Relaxed point defects in TiGeOs2 (Fm-3m)

Each is one defect in a periodic cell, named by the atoms that it adds and removes. Nearby atoms may have rearranged, and its site needn't be the most stable one. Unless it was free, the lattice is the bulk crystal's, which may come from another functional.

One interstitial Os atom (Ge13Os27Ti13, charge +2), loosely relaxed in r2SCAN:
53
Lattice="9.1265 -3.0422 0 0 -9.1265 -3.0422 -3.0422 0 -9.1265" pbc="T T T"
Ti 6 -12.099 -12.122
Os -1.55 -7.602 -10.671
Os 4.556 -10.609 -10.645
Os 1.52 -7.611 -10.644
Os 4.595 -7.62 -10.626
Ti 6.086 -9.146 -9.159
Ge 0.01 -6.124 -9.205
Ge 6.078 -6.093 -9.186
Ti 0.005 -9.127 -9.142
Ge 3.022 -9.136 -9.123
Ti 3.021 -6.06 -9.11
Ge 3.029 -3.064 -9.141
Ti 0.008 -3.029 -9.081
Os -1.485 -4.625 -7.753
Os -1.552 -7.629 -7.657
Os 4.55 -7.609 -7.657
Os 4.547 -10.594 -7.604
Os 1.505 -7.608 -7.622
Os 1.462 -4.589 -7.633
Os 4.57 -4.592 -7.605
Os -1.513 -1.48 -7.641
Os 1.503 -1.491 -7.635
Ti 6.231 -6.231 -6.374
Ti 3.013 -2.999 -6.298
Ti -0.112 -6.161 -6.159
Ge -0.029 -9.108 -6.115
Ge 6.059 -9.137 -6.125
Ti 3.027 -9.029 -6.098
Ge 3.014 -6.095 -6.093
Ge 6.072 -3.056 -6.078
Ge -0.044 -2.982 -6.128
Os 1.165 -4.631 -4.709
Os 7.563 -10.65 -4.581
Os 4.512 -7.671 -4.584
Os 1.449 -7.59 -4.588
Os 7.473 -7.538 -4.61
Os 5.174 -5.105 -4.609
Os 7.716 -4.505 -4.58
Os 1.564 -1.547 -4.572
Os 4.671 -10.564 -4.463
Os 3.314 -3.94 -4.149
Ti 3.005 -6.203 -3.057
Ge -0.057 -6.066 -3.072
Ti -0.022 -3.016 -3.068
Ti 6.069 -3.043 -3.075
Ge 3.031 -9.075 -3.041
Ti 6.108 -9.079 -3.027
Ge 6.207 -6.156 -2.788
Ge 2.959 -2.519 -2.523
Os 1.568 -4.532 -1.593
Os 4.563 -4.551 -1.523
Os 7.595 -4.523 -1.489
Os 1.351 -1.362 -1.41

One interstitial Os atom (Ge13Os27Ti13, charge +4), loosely relaxed in r2SCAN:
53
Lattice="9.1265 -3.0422 0 0 -9.1265 -3.0422 -3.0422 0 -9.1265" pbc="T T T"
Ti 6 -12.101 -12.133
Os -1.541 -7.605 -10.674
Os 4.548 -10.611 -10.647
Os 1.522 -7.602 -10.645
Os 4.575 -7.584 -10.637
Ti 6.069 -9.144 -9.153
Ge 0.014 -6.124 -9.208
Ge 6.072 -6.094 -9.168
Ti 0.017 -9.144 -9.136
Ge 3.029 -9.136 -9.126
Ti 3.029 -6.066 -9.125
Ge 3.031 -3.084 -9.14
Ti 0.011 -3.036 -9.054
Os -1.553 -7.649 -7.683
Os 4.56 -7.621 -7.651
Os -1.496 -4.634 -7.732
Os 4.546 -10.631 -7.606
Os 1.517 -7.63 -7.634
Os 1.462 -4.602 -7.63
Os 4.57 -4.606 -7.627
Os -1.499 -1.488 -7.637
Os 1.521 -1.502 -7.628
Ti 6.252 -6.233 -6.332
Ti 3.03 -3.02 -6.29
Ti -0.131 -6.213 -6.201
Ge -0.024 -9.119 -6.12
Ge 6.073 -9.13 -6.133
Ti 3.034 -9.029 -6.086
Ge 3.018 -6.097 -6.121
Ge -0.021 -2.991 -6.134
Ge 6.097 -3.035 -6.138
Os 5.079 -4.911 -4.714
Os 1.111 -4.728 -4.705
Os 7.563 -10.655 -4.583
Os 1.454 -7.577 -4.591
Os 4.544 -7.603 -4.596
Os 7.532 -7.564 -4.605
Os 7.693 -4.549 -4.567
Os 1.561 -1.555 -4.561
Os 4.705 -10.513 -4.449
Os 3.157 -3.915 -4.095
Ti 6.079 -3.039 -3.068
Ge 3.046 -9.067 -3.029
Ti 6.124 -9.046 -3.023
Ti 3.019 -6.205 -3.047
Ge -0.062 -6.096 -3.002
Ti -0.003 -3.017 -3.046
Ge 6.166 -6.119 -2.896
Ge 3.002 -2.507 -2.441
Os 1.555 -4.536 -1.551
Os 4.561 -4.551 -1.535
Os 7.605 -4.53 -1.519
Os 1.353 -1.355 -1.392

One interstitial Os atom (Ge13Os27Ti13, charge -2), loosely relaxed in r2SCAN:
53
Lattice="9.1265 -3.0422 0 0 -9.1265 -3.0422 -3.0422 0 -9.1265" pbc="T T T"
Os 4.568 -10.589 -10.689
Os -1.535 -7.579 -10.661
Os 4.603 -7.669 -10.59
Os 1.496 -7.619 -10.629
Ge -0.017 -6.121 -9.164
Ge 6.064 -6.073 -9.175
Ge 3.004 -3.016 -9.194
Ti 6.087 -9.157 -9.118
Ti -0.011 -9.118 -9.116
Ge 2.996 -9.128 -9.129
Ti 2.992 -6.06 -9.074
Ti -0.035 -3.043 -9.085
Os -1.485 -4.633 -7.668
Os 4.523 -4.51 -7.7
Os -1.529 -1.438 -7.65
Os 1.412 -1.444 -7.682
Os 4.579 -10.485 -7.604
Os -1.533 -7.617 -7.612
Os 1.503 -7.583 -7.603
Os 4.513 -7.576 -7.647
Os 1.447 -4.583 -7.623
Ti 6.128 -6.106 -6.437
Ti 2.924 -2.935 -6.406
Ge -0.004 -9.1 -6.111
Ti 3.013 -9.086 -6.113
Ge 6.043 -9.119 -6.095
Ti -0.072 -6.075 -6.099
Ge 3.065 -6.02 -6.067
Ge 6.01 -3.072 -6.059
Ge -0.037 -3.025 -6.097
Os 7.56 -10.644 -4.6
Os 4.48 -7.755 -4.555
Os 1.461 -7.573 -4.578
Os 7.476 -7.556 -4.591
Os 1.308 -4.589 -4.562
Os 7.76 -4.522 -4.557
Os 1.562 -1.541 -4.578
Os 4.56 -10.65 -4.533
Os 5.344 -5.364 -4.48
Os 3.739 -3.787 -4.5
Ge 2.988 -9.062 -3.063
Ti 6.065 -9.126 -3.059
Ge -0.047 -6.062 -3.082
Ti 3.018 -6.063 -3.085
Ti 6.036 -3.057 -3.09
Ti -0.025 -3.037 -3.052
Ti 9.093 -12.088 -3.041
Ge 6.219 -6.201 -2.605
Ge 2.873 -2.878 -2.64
Os 1.475 -4.575 -1.504
Os 4.523 -4.56 -1.485
Os 7.615 -4.504 -1.501
Os 1.425 -1.428 -1.477

One interstitial Os atom (Ge13Os27Ti13, charge -4), loosely relaxed in r2SCAN:
53
Lattice="9.1265 -3.0422 0 0 -9.1265 -3.0422 -3.0422 0 -9.1265" pbc="T T T"
Os 4.64 -10.604 -10.704
Os -1.496 -7.574 -10.668
Os 4.638 -7.678 -10.57
Os 1.476 -7.628 -10.616
Ge -0.015 -6.113 -9.168
Ge 6.067 -6.054 -9.163
Ge 3.001 -3.013 -9.191
Ti 6.114 -9.17 -9.112
Ti -0.046 -9.107 -9.098
Ge 3.003 -9.137 -9.145
Ti 2.986 -6.071 -9.064
Ti -0.045 -3.053 -9.09
Os -1.489 -4.63 -7.666
Os 4.494 -4.504 -7.705
Os -1.572 -1.414 -7.671
Os 1.316 -1.408 -7.662
Os 4.604 -10.496 -7.617
Os -1.547 -7.625 -7.599
Os 1.5 -7.58 -7.6
Os 4.529 -7.575 -7.64
Os 1.437 -4.568 -7.631
Ti 6.132 -6.079 -6.421
Ti 2.882 -2.84 -6.445
Ge -0.002 -9.099 -6.105
Ti 3.023 -9.088 -6.124
Ge 6.037 -9.113 -6.083
Ti -0.081 -6.08 -6.099
Ge -0.053 -3.03 -6.087
Ge 3.091 -6.005 -6.05
Ge 5.988 -3.126 -6.028
Os 7.556 -10.64 -4.601
Os 1.459 -7.577 -4.589
Os 7.473 -7.562 -4.58
Os 1.287 -4.605 -4.567
Os 3.691 -3.8 -4.571
Os 1.554 -1.522 -4.583
Os 4.559 -10.652 -4.52
Os 4.478 -7.761 -4.538
Os -1.339 -1.495 -4.529
Os 5.382 -5.363 -4.445
Ti 9.098 -12.095 -3.06
Ge 2.973 -9.048 -3.081
Ge -0.03 -6.067 -3.077
Ti 3.032 -6.03 -3.117
Ti 6.025 -3.069 -3.109
Ti 6.07 -9.158 -3.022
Ti -0.002 -3.049 -3.047
Ge 2.905 -2.883 -2.674
Ge 6.224 -6.252 -2.58
Os 1.485 -4.56 -1.5
Os 4.541 -4.56 -1.502
Os 7.615 -4.511 -1.507
Os 1.446 -1.437 -1.495

One interstitial Os atom (Ge13Os27Ti13, charge +3, atomic moments summing to 1 μB), loosely relaxed in r2SCAN:
53
Lattice="9.1265 -3.0422 0 0 -9.1265 -3.0422 -3.0422 0 -9.1265" pbc="T T T"
Ti 5.992 -12.1 -12.121
Os -1.549 -7.605 -10.67
Os 4.553 -10.608 -10.64
Os 1.521 -7.613 -10.644
Os 4.589 -7.614 -10.631
Ti 6.085 -9.148 -9.158
Ge 0.011 -6.125 -9.204
Ge 6.072 -6.096 -9.186
Ti 0.001 -9.135 -9.14
Ge 3.023 -9.139 -9.123
Ti 3.018 -6.063 -9.116
Ge 3.028 -3.064 -9.138
Ti 0.01 -3.028 -9.079
Os -1.55 -7.632 -7.656
Os 4.55 -7.617 -7.663
Os -1.483 -4.627 -7.749
Os 4.542 -10.601 -7.595
Os 1.502 -7.613 -7.627
Os 1.47 -4.589 -7.633
Os 4.569 -4.596 -7.609
Os -1.507 -1.486 -7.639
Os 1.51 -1.496 -7.624
Ti 6.232 -6.249 -6.384
Ti 3.017 -3.009 -6.279
Ti -0.108 -6.166 -6.158
Ge -0.027 -9.106 -6.115
Ge 6.061 -9.137 -6.128
Ti 3.024 -9.02 -6.096
Ge 3.007 -6.103 -6.105
Ge -0.041 -2.988 -6.121
Ge 6.079 -3.031 -6.099
Os 5.187 -5.036 -4.659
Os 1.177 -4.641 -4.71
Os 7.559 -10.645 -4.574
Os 1.447 -7.597 -4.584
Os 4.52 -7.641 -4.597
Os 7.487 -7.553 -4.613
Os 7.698 -4.517 -4.572
Os 1.558 -1.548 -4.569
Os 4.671 -10.553 -4.46
Os 3.315 -3.966 -4.097
Ti 3.004 -6.218 -3.052
Ge -0.054 -6.07 -3.067
Ti -0.02 -3.023 -3.068
Ti 6.075 -3.029 -3.059
Ge 3.038 -9.073 -3.044
Ti 6.107 -9.074 -3.026
Ge 6.191 -6.161 -2.816
Ge 2.949 -2.487 -2.524
Os 1.57 -4.534 -1.59
Os 4.562 -4.544 -1.533
Os 7.593 -4.525 -1.498
Os 1.341 -1.362 -1.396

One interstitial Os atom (Ge13Os27Ti13, charge +1, atomic moments summing to 1 μB), loosely relaxed in r2SCAN:
53
Lattice="9.1265 -3.0422 0 0 -9.1265 -3.0422 -3.0422 0 -9.1265" pbc="T T T"
Ti 6.003 -12.092 -12.126
Os -1.547 -7.601 -10.666
Os 4.557 -10.606 -10.646
Os 1.518 -7.607 -10.649
Os 4.588 -7.616 -10.626
Ti 6.083 -9.143 -9.159
Ge 0.01 -6.117 -9.198
Ge 6.073 -6.094 -9.18
Ti 0.012 -9.129 -9.141
Ge 3.024 -9.133 -9.123
Ti 3.015 -6.058 -9.122
Ge 3.029 -3.063 -9.145
Ti 0.005 -3.029 -9.072
Os -1.552 -7.635 -7.662
Os 4.545 -7.605 -7.654
Os -1.487 -4.634 -7.75
Os 4.553 -10.59 -7.608
Os 1.51 -7.608 -7.624
Os 1.465 -4.59 -7.634
Os 4.562 -4.582 -7.634
Os -1.511 -1.475 -7.639
Os 1.509 -1.496 -7.628
Ti 6.219 -6.21 -6.351
Ti 3.03 -3.016 -6.294
Ti -0.117 -6.162 -6.169
Ge -0.027 -9.109 -6.12
Ge 6.062 -9.134 -6.128
Ti 3.029 -9.026 -6.09
Ge 3.036 -6.082 -6.09
Ge 6.067 -3.069 -6.077
Ge -0.046 -2.997 -6.128
Os 1.164 -4.649 -4.713
Os 7.564 -10.655 -4.584
Os 4.524 -7.673 -4.583
Os 1.446 -7.59 -4.589
Os 7.484 -7.571 -4.606
Os 5.164 -5.076 -4.607
Os 7.734 -4.521 -4.584
Os 1.573 -1.548 -4.571
Os 4.676 -10.563 -4.459
Os 3.289 -3.929 -4.124
Ti 2.999 -6.196 -3.061
Ge -0.06 -6.068 -3.068
Ti -0.02 -3.026 -3.073
Ti 6.073 -3.049 -3.079
Ge 3.035 -9.072 -3.043
Ti 6.111 -9.08 -3.026
Ge 6.203 -6.155 -2.816
Ge 2.957 -2.509 -2.505
Os 1.558 -4.531 -1.588
Os 4.548 -4.543 -1.522
Os 7.592 -4.526 -1.502
Os 1.343 -1.362 -1.404

One interstitial Os atom (Ge13Os27Ti13, charge -1, atomic moments summing to 1 μB), loosely relaxed in r2SCAN:
53
Lattice="9.1265 -3.0422 0 0 -9.1265 -3.0422 -3.0422 0 -9.1265" pbc="T T T"
Os 4.56 -10.595 -10.686
Os -1.541 -7.583 -10.665
Os 4.602 -7.668 -10.59
Os 1.493 -7.618 -10.633
Ge -0.014 -6.124 -9.172
Ge 6.056 -6.066 -9.165
Ge 3.008 -3.021 -9.19
Ti 6.085 -9.158 -9.122
Ti -0.015 -9.112 -9.121
Ge 2.999 -9.117 -9.128
Ti 3 -6.057 -9.073
Ti -0.033 -3.041 -9.097
Os -1.478 -4.632 -7.684
Os 1.41 -1.439 -7.689
Os 4.576 -10.487 -7.605
Os -1.536 -7.614 -7.614
Os 1.501 -7.582 -7.605
Os 4.522 -7.573 -7.641
Os 1.455 -4.575 -7.634
Os 4.524 -4.517 -7.65
Os -1.53 -1.455 -7.643
Ti 6.172 -6.157 -6.408
Ti 2.895 -2.904 -6.405
Ge -0.006 -9.099 -6.106
Ti 3.015 -9.087 -6.11
Ge 6.043 -9.123 -6.094
Ti -0.065 -6.08 -6.098
Ge 3.047 -6.04 -6.066
Ge 6.031 -3.056 -6.061
Ge -0.035 -3.022 -6.099
Os 7.56 -10.644 -4.596
Os 4.482 -7.749 -4.557
Os 1.464 -7.575 -4.577
Os 7.482 -7.551 -4.588
Os 1.305 -4.584 -4.569
Os 7.758 -4.519 -4.553
Os 1.562 -1.54 -4.58
Os 4.561 -10.649 -4.538
Os 5.332 -5.346 -4.492
Os 3.733 -3.785 -4.518
Ge 2.986 -9.065 -3.066
Ti 6.062 -9.125 -3.06
Ge -0.047 -6.064 -3.081
Ti 3.012 -6.064 -3.088
Ti 6.04 -3.05 -3.092
Ti 9.086 -12.098 -3.028
Ti -0.025 -3.033 -3.046
Ge 6.222 -6.203 -2.617
Ge 2.869 -2.877 -2.648
Os 1.475 -4.577 -1.507
Os 4.525 -4.563 -1.5
Os 7.611 -4.505 -1.486
Os 1.424 -1.43 -1.475

One interstitial Ti atom (Ge13Os26Ti14, charge +2), loosely relaxed in r2SCAN:
53
Lattice="9.1265 -3.0422 0 0 -9.1265 -3.0422 -3.0422 0 -9.1265" pbc="T T T"
Ti 6.031 -12.137 -12.14
Os 4.557 -10.612 -10.662
Os 4.63 -7.691 -10.55
Os -1.552 -7.591 -10.64
Os 1.483 -7.618 -10.619
Ge -0.004 -6.108 -9.171
Ti -0.05 -3.07 -9.157
Ge 3.016 -3.043 -9.199
Ti 6.098 -9.168 -9.094
Ti -0.028 -9.095 -9.101
Ge 3.002 -9.065 -9.091
Ge 6.077 -6.057 -9.137
Ti 3.011 -6.056 -9.049
Os 1.326 -1.384 -7.764
Os -1.506 -4.592 -7.654
Os 4.535 -10.602 -7.605
Os -1.518 -7.578 -7.577
Os 1.488 -7.576 -7.583
Os 4.55 -7.574 -7.613
Os 1.458 -4.552 -7.621
Os -1.541 -1.494 -7.63
Os 4.511 -4.539 -7.529
Ti 2.69 -2.668 -6.491
Ti 6.169 -6.178 -6.285
Ge -0.022 -9.1 -6.056
Ti 3.024 -9.116 -6.099
Ge 6.032 -9.136 -6.072
Ge 3.014 -6.171 -6.055
Ti -0.048 -6.054 -6.063
Ge -0.066 -3.016 -6.068
Ge 6.164 -3.035 -6.056
Ti 3.815 -3.847 -5.042
Os 4.542 -10.657 -4.564
Os 7.57 -10.636 -4.561
Os 1.456 -7.577 -4.563
Os 7.509 -7.547 -4.552
Os 1.436 -4.532 -4.562
Os 1.53 -1.506 -4.558
Os 4.489 -7.727 -4.547
Os 7.731 -4.509 -4.53
Os 5.225 -5.21 -4.318
Ti 6.065 -9.132 -3.054
Ge 2.916 -9.031 -3.107
Ge -0.017 -6.069 -3.069
Ti 3.028 -6.04 -3.105
Ti 6.035 -3.022 -3.1
Ti -0.009 -3.028 -3.035
Ge 2.938 -2.968 -2.839
Ge 6.267 -6.278 -2.619
Os 1.491 -4.582 -1.516
Os 4.549 -4.577 -1.523
Os 7.615 -4.529 -1.464
Os 1.464 -1.486 -1.513

One interstitial Ti atom (Ge13Os26Ti14, charge -2), loosely relaxed in r2SCAN:
53
Lattice="9.1265 -3.0422 0 0 -9.1265 -3.0422 -3.0422 0 -9.1265" pbc="T T T"
Ti 6.039 -12.149 -12.157
Os -1.536 -7.624 -10.654
Os 1.551 -7.574 -10.663
Os 4.573 -10.619 -10.646
Os 4.588 -7.576 -10.636
Ge -0.003 -6.076 -9.201
Ti 0.051 -9.131 -9.145
Ge 3.073 -9.111 -9.115
Ti 6.09 -9.101 -9.129
Ti 3.028 -6.05 -9.149
Ge 6.093 -6.081 -9.125
Ge 3.051 -3.08 -9.142
Ti 0.008 -3.03 -9.073
Os -1.588 -7.676 -7.706
Os 1.527 -7.592 -7.664
Os 1.482 -4.569 -7.709
Os 4.579 -10.661 -7.615
Os 4.562 -7.569 -7.608
Os -1.526 -4.594 -7.64
Os 4.574 -4.576 -7.646
Os -1.485 -1.514 -7.602
Os 1.543 -1.482 -7.599
Ti -0.174 -6.302 -6.306
Ti 3.02 -3.004 -6.213
Ge 0 -9.148 -6.115
Ge 6.07 -9.116 -6.105
Ti 3.051 -8.998 -6.078
Ti 6.16 -6.129 -6.15
Ge 6.092 -3.071 -6.134
Ge 0.067 -3.001 -6.054
Ge 3.057 -6.015 -6.032
Os 0.988 -5.019 -4.886
Os 4.855 -4.645 -4.67
Os 7.589 -10.676 -4.582
Os 1.48 -7.714 -4.597
Os 4.564 -7.595 -4.574
Os 7.49 -7.577 -4.576
Os 7.752 -4.563 -4.587
Os 1.614 -1.451 -4.523
Os 4.706 -10.513 -4.41
Ti 2.696 -4.034 -4.074
Ge 6.142 -6.064 -3.051
Ti 0.073 -3.069 -3.082
Ti 6.109 -3.07 -3.069
Ge 3.043 -9.077 -3.034
Ti 6.159 -9.044 -3.011
Ti 3.011 -6.19 -3.042
Ge -0.012 -6.077 -2.951
Ge 3.157 -2.493 -2.602
Os 4.546 -4.539 -1.59
Os 7.611 -4.569 -1.539
Os 1.561 -4.51 -1.481
Os 1.422 -1.459 -1.43

One interstitial Ti atom (Ge13Os26Ti14, charge -4), loosely relaxed in r2SCAN:
53
Lattice="9.1265 -3.0422 0 0 -9.1265 -3.0422 -3.0422 0 -9.1265" pbc="T T T"
Os -1.54 -7.63 -10.661
Os 1.541 -7.592 -10.677
Os 4.559 -10.627 -10.633
Os 4.582 -7.593 -10.624
Ti 0.052 -9.137 -9.163
Ge -0.004 -6.06 -9.21
Ti 3.003 -6.063 -9.152
Ge 3.073 -9.115 -9.103
Ti 6.092 -9.115 -9.13
Ge 6.045 -6.093 -9.108
Ge 3.068 -3.088 -9.138
Ti -0.017 -2.981 -9.104
Ti 6.03 -3.022 -9.104
Os -1.57 -7.674 -7.711
Os 1.506 -7.593 -7.667
Os 1.489 -4.543 -7.725
Os 4.583 -10.663 -7.609
Os 4.561 -7.577 -7.598
Os -1.534 -4.586 -7.63
Os 4.553 -4.58 -7.63
Os -1.507 -1.509 -7.607
Os 1.536 -1.467 -7.62
Ti -0.147 -6.289 -6.308
Ti 3.007 -3.002 -6.176
Ge -0.011 -9.158 -6.112
Ge 6.098 -9.111 -6.121
Ti 3.034 -8.997 -6.051
Ti 6.157 -6.116 -6.142
Ge 6.081 -3.066 -6.13
Ge 0.074 -3.01 -6.076
Ge 3.061 -6.005 -6.018
Os 1.039 -5 -4.888
Os 4.843 -4.63 -4.656
Os 7.697 -10.68 -4.596
Os 1.514 -7.714 -4.57
Os 4.577 -7.595 -4.573
Os 7.507 -7.58 -4.589
Os 7.752 -4.576 -4.619
Os 4.928 -10.559 -4.474
Os 1.608 -1.449 -4.52
Ti 2.693 -3.965 -3.97
Ge 3.069 -9.196 -3.147
Ge 6.126 -6.075 -3.057
Ti 0.036 -3.092 -3.095
Ti 6.141 -3.078 -3.081
Ti 6.178 -9.04 -3.02
Ti 3.022 -6.184 -3.032
Ge 0.002 -6.072 -2.966
Ge 3.145 -2.371 -2.499
Os 4.522 -4.535 -1.597
Os 7.531 -4.591 -1.545
Os 1.529 -4.499 -1.457
Os 1.265 -1.497 -1.442

One interstitial Ti atom (Ge13Os26Ti14, charge +1, atomic moments summing to 1 μB), loosely relaxed in r2SCAN:
53
Lattice="9.1265 -3.0422 0 0 -9.1265 -3.0422 -3.0422 0 -9.1265" pbc="T T T"
Os 4.557 -10.593 -10.683
Os -1.549 -7.585 -10.653
Os 1.469 -7.637 -10.609
Os 4.677 -7.718 -10.52
Ge -0.03 -6.087 -9.154
Ge 3.001 -3.024 -9.209
Ti 6.115 -9.172 -9.078
Ti -0.037 -9.095 -9.115
Ge 2.996 -9.089 -9.094
Ge 6.062 -6.034 -9.129
Ti -0.061 -3.057 -9.148
Ti 2.99 -6.053 -9.044
Os 1.355 -1.42 -7.727
Os 4.54 -10.631 -7.633
Os -1.511 -7.567 -7.572
Os 1.481 -7.576 -7.59
Os 4.534 -7.589 -7.611
Os -1.544 -4.556 -7.623
Os 1.435 -4.542 -7.623
Os 4.461 -4.489 -7.618
Os -1.555 -1.476 -7.638
Ti 2.764 -2.737 -6.439
Ti 6.045 -6.061 -6.28
Ge -0.013 -9.094 -6.071
Ti 3.02 -9.121 -6.106
Ge 6.023 -9.114 -6.081
Ge 2.989 -6.181 -6.093
Ti -0.065 -6.03 -6.066
Ge -0.077 -3.022 -6.074
Ge 6.162 -3.01 -6.088
Ti 3.921 -3.972 -5.024
Os 4.53 -10.655 -4.564
Os 7.563 -10.616 -4.575
Os 1.449 -7.582 -4.568
Os 1.47 -4.543 -4.587
Os 1.527 -1.506 -4.576
Os 4.477 -7.723 -4.549
Os 7.482 -7.523 -4.546
Os 7.744 -4.497 -4.547
Os 5.339 -5.233 -4.168
Ge 2.937 -9.058 -3.103
Ti 6.053 -9.136 -3.05
Ge -0.016 -6.054 -3.094
Ti 3.035 -6.049 -3.097
Ti -0.002 -3.032 -3.053
Ti 6.041 -3.002 -3.084
Ti 9.069 -12.125 -3.048
Ge 2.954 -2.977 -2.882
Ge 6.294 -6.358 -2.523
Os 1.499 -4.574 -1.52
Os 4.537 -4.578 -1.492
Os 7.613 -4.524 -1.499
Os 1.468 -1.492 -1.529

One interstitial Ti atom (Ge13Os26Ti14, charge -1, atomic moments summing to 0.9 μB), loosely relaxed in r2SCAN:
53
Lattice="9.1265 -3.0422 0 0 -9.1265 -3.0422 -3.0422 0 -9.1265" pbc="T T T"
Ti 6.037 -12.145 -12.157
Os -1.539 -7.622 -10.654
Os 1.549 -7.585 -10.66
Os 4.566 -10.625 -10.641
Os 4.586 -7.573 -10.635
Ge -0.001 -6.082 -9.201
Ti 0.044 -9.13 -9.145
Ge 3.071 -9.114 -9.116
Ti 6.079 -9.109 -9.13
Ti 3.028 -6.051 -9.147
Ge 6.085 -6.078 -9.129
Ge 3.044 -3.087 -9.138
Ti 0.012 -3.035 -9.079
Os -1.579 -7.669 -7.698
Os 1.524 -7.598 -7.656
Os -1.525 -4.6 -7.655
Os 1.476 -4.58 -7.696
Os 4.578 -10.664 -7.613
Os 4.559 -7.576 -7.61
Os 4.573 -4.572 -7.645
Os -1.49 -1.518 -7.608
Os 1.54 -1.486 -7.603
Ti -0.169 -6.289 -6.285
Ti 6.162 -6.137 -6.159
Ti 3.02 -3.006 -6.214
Ge -0.002 -9.147 -6.112
Ge 6.071 -9.115 -6.109
Ti 3.049 -8.999 -6.078
Ge 6.099 -3.067 -6.14
Ge 0.04 -2.981 -6.085
Ge 3.068 -6.017 -6.039
Os 1.018 -4.951 -4.88
Os 4.875 -4.65 -4.68
Os 7.59 -10.67 -4.571
Os 1.477 -7.682 -4.596
Os 4.573 -7.598 -4.573
Os 7.507 -7.577 -4.569
Os 7.746 -4.564 -4.575
Os 1.606 -1.464 -4.532
Os 4.709 -10.515 -4.41
Ti 2.752 -4.039 -4.057
Ti 0.065 -3.068 -3.079
Ti 6.106 -3.063 -3.07
Ge 3.04 -9.078 -3.031
Ti 6.157 -9.046 -3.007
Ti 3.023 -6.202 -3.041
Ge -0.026 -6.098 -2.963
Ge 6.143 -6.07 -3.044
Ge 3.148 -2.482 -2.599
Os 4.544 -4.546 -1.599
Os 7.607 -4.566 -1.538
Os 1.539 -4.527 -1.493
Os 1.42 -1.451 -1.426

One interstitial Ti atom (Ge13Os26Ti14, charge -3, atomic moments summing to 1 μB), loosely relaxed in r2SCAN:
53
Lattice="9.1265 -3.0422 0 0 -9.1265 -3.0422 -3.0422 0 -9.1265" pbc="T T T"
Os -1.536 -7.633 -10.659
Os 1.546 -7.584 -10.67
Os 4.569 -10.626 -10.637
Os 4.584 -7.582 -10.625
Ti 0.053 -9.135 -9.155
Ge -0.007 -6.069 -9.208
Ge 3.072 -9.115 -9.107
Ti 6.093 -9.108 -9.131
Ti 3.009 -6.057 -9.149
Ge 6.067 -6.085 -9.118
Ge 3.061 -3.086 -9.139
Ti -0.006 -3 -9.094
Ti 6.033 -3.028 -9.115
Os -1.579 -7.675 -7.709
Os 1.515 -7.596 -7.663
Os 1.483 -4.555 -7.718
Os 4.578 -10.661 -7.613
Os 4.562 -7.574 -7.604
Os -1.529 -4.588 -7.639
Os 4.562 -4.581 -7.638
Os -1.493 -1.514 -7.611
Os 1.545 -1.475 -7.606
Ti -0.161 -6.292 -6.307
Ti 3.009 -3.008 -6.191
Ge -0.011 -9.154 -6.114
Ge 6.088 -9.114 -6.118
Ti 3.044 -8.996 -6.058
Ti 6.156 -6.123 -6.146
Ge 6.088 -3.07 -6.134
Ge 0.073 -3.005 -6.064
Ge 3.06 -6.007 -6.021
Os 1.02 -5.011 -4.882
Os 4.847 -4.635 -4.662
Os 7.652 -10.68 -4.591
Os 1.499 -7.717 -4.583
Os 4.576 -7.594 -4.572
Os 7.504 -7.582 -4.59
Os 7.748 -4.569 -4.608
Os 1.609 -1.45 -4.52
Os 4.835 -10.522 -4.426
Ti 2.696 -3.993 -4.01
Ge 3.05 -9.138 -3.092
Ge 6.134 -6.07 -3.058
Ti 0.045 -3.083 -3.092
Ti 6.119 -3.067 -3.071
Ti 6.181 -9.036 -3.007
Ti 3.019 -6.188 -3.038
Ge -0.004 -6.081 -2.958
Ge 3.168 -2.416 -2.546
Os 4.527 -4.536 -1.594
Os 7.556 -4.58 -1.544
Os 1.539 -4.508 -1.472
Os 1.325 -1.49 -1.453

One interstitial Ge atom (Ge14Os26Ti13, charge +2), loosely relaxed in r2SCAN:
53
Lattice="9.1265 -3.0422 0 0 -9.1265 -3.0422 -3.0422 0 -9.1265" pbc="T T T"
Os -1.57 -7.699 -10.755
Os 1.582 -7.705 -10.767
Os 4.541 -10.671 -10.667
Os 4.561 -7.61 -10.7
Ge 3.004 -9.153 -9.136
Ti 0.005 -9.13 -9.145
Ti 5.77 -9.141 -9.138
Ge -1.041 -6.055 -9.143
Ge 1.042 -6.117 -9.123
Ti 3.358 -6.073 -9.126
Ge 6.126 -6.063 -9.128
Ti -0.002 -3.043 -9.12
Ge 3.057 -3.043 -9.144
Os 4.536 -10.654 -7.582
Os 4.568 -7.605 -7.564
Os 4.588 -4.544 -7.598
Os -1.513 -1.517 -7.603
Os 1.516 -1.53 -7.619
Os -1.557 -7.686 -7.525
Os 1.587 -7.711 -7.504
Os -1.579 -4.467 -7.497
Os 1.573 -4.474 -7.51
Ge 0.025 -9.146 -6.076
Ge 6.077 -9.139 -6.052
Ti 0.01 -6.085 -6.078
Ge 3.057 -6.076 -6.05
Ge 0.004 -3.005 -6.069
Ti 3.053 -3.02 -6.058
Ge 6.073 -3.044 -6.08
Ti 3.071 -9.153 -6.03
Ti 6.062 -6.05 -6.044
Os 4.572 -10.669 -4.555
Os 7.623 -10.668 -4.58
Os 1.528 -7.601 -4.561
Os 4.561 -7.606 -4.568
Os 7.611 -7.61 -4.57
Os 1.517 -4.572 -4.577
Os 4.548 -4.548 -4.558
Os 7.599 -4.546 -4.583
Os 1.513 -1.514 -4.567
Ge 3.043 -9.168 -3.067
Ti 6.11 -9.165 -3.094
Ge -0.012 -6.097 -3.088
Ti 3.035 -6.087 -3.061
Ge 6.095 -6.078 -3.085
Ti -0.026 -3.019 -3.107
Ge 3.02 -3.027 -3.062
Ti 6.086 -3.045 -3.049
Os 7.635 -4.561 -1.556
Os 1.458 -4.462 -1.635
Os 4.603 -4.488 -1.613
Os 1.532 -1.531 -1.529
Ti -0.007 -0.027 -0.037
